Relaxed point defects in ScAu3O6 (R-3m)

Each is one defect in a periodic cell, named by the atoms that it adds and removes. Nearby atoms may have rearranged, and its site needn't be the most stable one. Unless it was free, the lattice is the bulk crystal's, which may come from another functional.

Cr in place of one Au atom (Au17CrO36Sc6, charge +1), loosely relaxed in r2SCAN:
60
Lattice="-3.256 -1.8798 9.7178 -9.7679 5.6395 0 -9.7679 -5.6395 0" pbc="T T T"
Au -11.379 -2.823 0.036
Au -9.766 0.002 0.038
Au -11.418 2.812 0.025
Au -8.115 -2.917 0.099
Au -14.68 2.737 0.096
Cr -16.288 0.232 0.193
O -17.509 -0.934 0.798
O -15.06 -0.925 0.818
O -6.514 2.287 0.921
O -11.108 -1.106 1.039
O -8.414 -1.147 1
O -4.612 -1.117 0.966
O -1.917 -1.086 0.985
O -9.779 -3.495 1.072
O -13.019 2.164 1.072
Sc -16.281 -1.866 2.397
Sc -9.77 -1.899 2.49
Sc -3.253 -1.851 2.452
O -14.921 -2.628 3.774
O -16.295 -0.282 3.808
O -7.871 2.998 3.777
O -11.118 -2.685 3.92
O -8.41 -2.669 3.925
O -4.619 -2.637 3.871
O -9.774 -0.316 3.894
O -3.234 -0.291 3.878
O -11.67 2.974 3.864
Au -16.272 -3.736 4.8
Au -17.906 -0.941 4.833
Au -14.665 -0.916 4.819
Au -9.759 -3.773 4.929
Au -11.41 -0.944 4.889
Au -8.134 -0.922 4.888
Au -4.874 -0.908 4.866
Au -13.04 1.887 4.867
Au -11.386 4.686 4.878
O -14.91 -4.797 5.829
O -19.513 -1.613 5.85
O -7.846 0.83 5.842
O -11.109 -4.893 5.931
O -13.064 -1.566 5.854
O -6.496 -1.53 5.884
O -18.166 0.742 5.913
O -14.417 0.791 5.852
O -11.698 0.782 5.882
Sc -19.518 -0.091 7.295
Sc -13.083 -0.009 7.285
Sc -6.471 0.062 7.274
O -16.222 -4.013 8.72
O -5.149 -0.766 8.726
O -7.854 -0.699 8.732
O -13.085 1.591 8.698
O -9.772 -4.171 8.777
O -20.777 -0.944 8.815
O -18.29 -0.94 8.835
O -14.395 -0.8 8.765
O -11.692 -0.731 8.755
Au -17.883 -4.603 9.681
Au -6.518 -1.855 9.712
Au -11.427 1.02 9.674

Cr in place of one Au atom (Au17CrO36Sc6, charge -1, atomic moments summing to 3.4 μB), relaxed in r2SCAN:
60
Lattice="-3.256 -1.8798 9.7178 -9.7679 5.6395 0 -9.7679 -5.6395 0" pbc="T T T"
Au -14.649 -2.787 0.005
Cr -16.279 -0.001 0
Au -9.759 -0.007 0.01
Au -11.394 2.819 0
Au -8.135 2.842 0.011
O -9.781 -3.48 1.007
O -17.61 -1.066 0.987
O -14.944 -1.057 0.986
O -11.119 -1.105 1.018
O -8.408 -1.107 1.014
O -4.618 -1.09 0.995
O -1.903 -1.091 0.997
O -13.017 2.179 1.007
O -6.505 2.207 1.013
Sc -9.751 -1.914 2.422
Sc -3.272 -1.878 2.41
Sc -16.274 -1.806 2.37
O -9.768 -0.326 3.848
O -11.67 2.966 3.838
O -7.863 2.986 3.841
O -11.126 -2.68 3.864
O -8.4 -2.678 3.874
O -4.619 -2.663 3.864
O -14.922 -2.646 3.856
O -16.277 -0.285 3.878
O -3.256 -0.308 3.852
Au -16.28 -3.744 4.841
Au -11.392 4.691 4.847
Au -9.767 -3.78 4.872
Au -11.395 -0.951 4.855
Au -17.908 -0.94 4.857
Au -14.653 -0.932 4.868
Au -8.138 -0.941 4.856
Au -4.885 -0.93 4.858
Au -13.023 1.878 4.856
O -19.537 -1.597 5.838
O -7.879 0.796 5.841
O -11.125 -4.875 5.861
O -14.921 -4.842 5.852
O -13.022 -1.574 5.864
O -6.51 -1.556 5.867
O -18.184 0.772 5.875
O -14.375 0.792 5.878
O -11.659 0.782 5.851
Sc -19.54 -0.076 7.346
Sc -13.005 -0.003 7.305
Sc -6.528 0.031 7.293
O -9.773 -4.088 8.703
O -16.265 -4.042 8.707
O -20.869 -0.825 8.73
O -18.204 -0.816 8.729
O -14.374 -0.789 8.719
O -11.659 -0.792 8.721
O -7.871 -0.776 8.702
O -5.159 -0.778 8.697
O -13.028 1.58 8.707
Au -14.65 -4.701 9.715
Au -11.397 -4.734 9.71
Au -6.519 -1.877 9.703
Au -17.913 0.914 9.709

Cr in place of one Au atom (Au38CrO78Sc13, atomic moments summing to 2.5 μB), relaxed in r2SCAN:
130
Lattice="-13.0239 3.7597 -4.8589 -9.7679 -9.3992 4.8589 -3.256 13.1589 4.8589" pbc="T T T"
Sc -9.774 1.925 -2.469
Sc -16.278 1.874 -2.426
Sc -13.026 7.523 -2.432
O -19.536 -2.223 -0.983
O -17.641 1.088 -1.001
O -14.917 1.093 -0.996
O -11.125 1.116 -1.032
O -8.411 1.117 -1.04
O -4.617 1.092 -1.002
O -16.28 3.445 -0.996
O -9.769 3.478 -1.017
O -14.384 6.741 -1
O -11.664 6.741 -1.001
O -13.021 9.098 -1.003
O -14.924 12.4 -0.983
Au -21.164 -2.861 0.01
Au -17.909 -2.865 0.011
Au -14.655 -2.827 0
Au -11.399 -2.809 -0.007
Au -16.279 -0.012 -0.007
Au -9.766 0.018 -0.034
Au -3.258 -0.003 0.002
Au -17.91 2.813 0.004
Au -14.648 2.82 0.002
Au -11.393 2.832 -0.015
Au -8.145 2.831 -0.02
Au -4.887 2.819 -0.004
Au -13.024 5.644 0.001
Au -6.517 5.64 -0.002
Au -17.912 8.459 -0.004
Au -14.651 8.468 -0.001
Au -11.396 8.465 0.003
Au -8.143 8.457 0.002
Au -16.28 11.291 0.009
Au -14.654 14.143 -0.012
O -14.316 15.9 0.926
O -22.8 -3.467 1.016
O -16.272 -3.478 1.013
O -9.773 -3.44 0.998
O -21.443 -1.115 0.977
O -17.637 -1.121 0.981
O -14.921 -1.102 1
O -11.122 -1.078 0.979
O -8.411 -1.078 0.976
O -4.616 -1.101 1.004
O -1.898 -1.094 1.004
O -19.539 2.186 1.008
O -13.015 2.192 0.996
O -6.523 2.19 0.986
O -20.897 4.542 1.004
O -18.177 4.541 1.001
O -14.382 4.545 1.002
O -11.664 4.549 1
O -7.88 4.548 0.999
O -5.158 4.544 0.999
O -16.281 7.833 0.996
O -9.771 7.826 1.003
O -17.643 10.185 0.996
O -14.917 10.193 1.004
O -11.128 10.184 1.016
O -8.411 10.175 1.013
O -13.027 13.503 0.984
Sc -16.282 -1.887 2.425
Sc -9.764 -1.86 2.416
Sc -19.536 3.761 2.436
Sc -13.017 3.761 2.431
Sc -6.52 3.757 2.425
Sc -16.282 9.404 2.425
Sc -9.768 9.383 2.446
O -11.123 -2.657 3.845
O -8.407 -2.661 3.846
O -19.528 5.351 3.847
O -3.267 10.991 3.842
O -11.663 -8.31 3.86
O -13.02 -5.951 3.861
O -17.644 -2.665 3.854
O -14.92 -2.668 3.855
O -16.283 -0.314 3.856
O -9.765 -0.302 3.859
O -20.885 2.997 3.885
O -18.176 2.978 3.867
O -14.379 2.977 3.859
O -11.658 2.97 3.859
O -7.874 2.969 3.856
O -5.156 2.974 3.853
O -13.012 5.327 3.871
O -6.523 5.327 3.861
O -24.079 8.54 3.931
O -21.5 8.537 3.932
O -17.639 8.61 3.855
O -14.921 8.621 3.856
O -11.121 8.601 3.884
O -8.411 8.597 3.88
O -4.615 8.619 3.858
O -16.288 10.975 3.854
O -9.762 10.964 3.863
Au -9.769 -3.765 4.839
Au -11.394 -6.587 4.861
Au -14.653 -0.942 4.856
Au -11.394 -0.938 4.856
Au -8.14 -0.941 4.859
Au -19.533 1.888 4.881
Au -13.022 1.878 4.859
Au -6.513 1.876 4.857
Au -21.164 4.742 4.854
Au -17.91 4.708 4.859
Au -14.649 4.701 4.863
Au -11.39 4.686 4.877
Au -8.144 4.686 4.874
Cr -22.791 7.519 4.859
Au -16.278 7.522 4.859
Au -9.767 7.502 4.893
Au -11.395 10.34 4.86
Au -8.137 10.329 4.866
Au -4.882 10.344 4.858
O -21.504 6.501 5.791
O -11.127 -4.856 5.85
O -13.023 -1.571 5.857
O -14.386 0.783 5.858
O -11.663 0.784 5.862
O -9.767 4.042 5.878
O -16.283 4.07 5.858
O -17.639 6.43 5.863
O -14.919 6.427 5.863
O -11.123 6.401 5.895
O -8.412 6.401 5.892
O -6.504 9.701 5.863
Sc -13.025 0.002 7.288
Sc -16.279 5.638 7.289
Sc -9.766 5.595 7.33
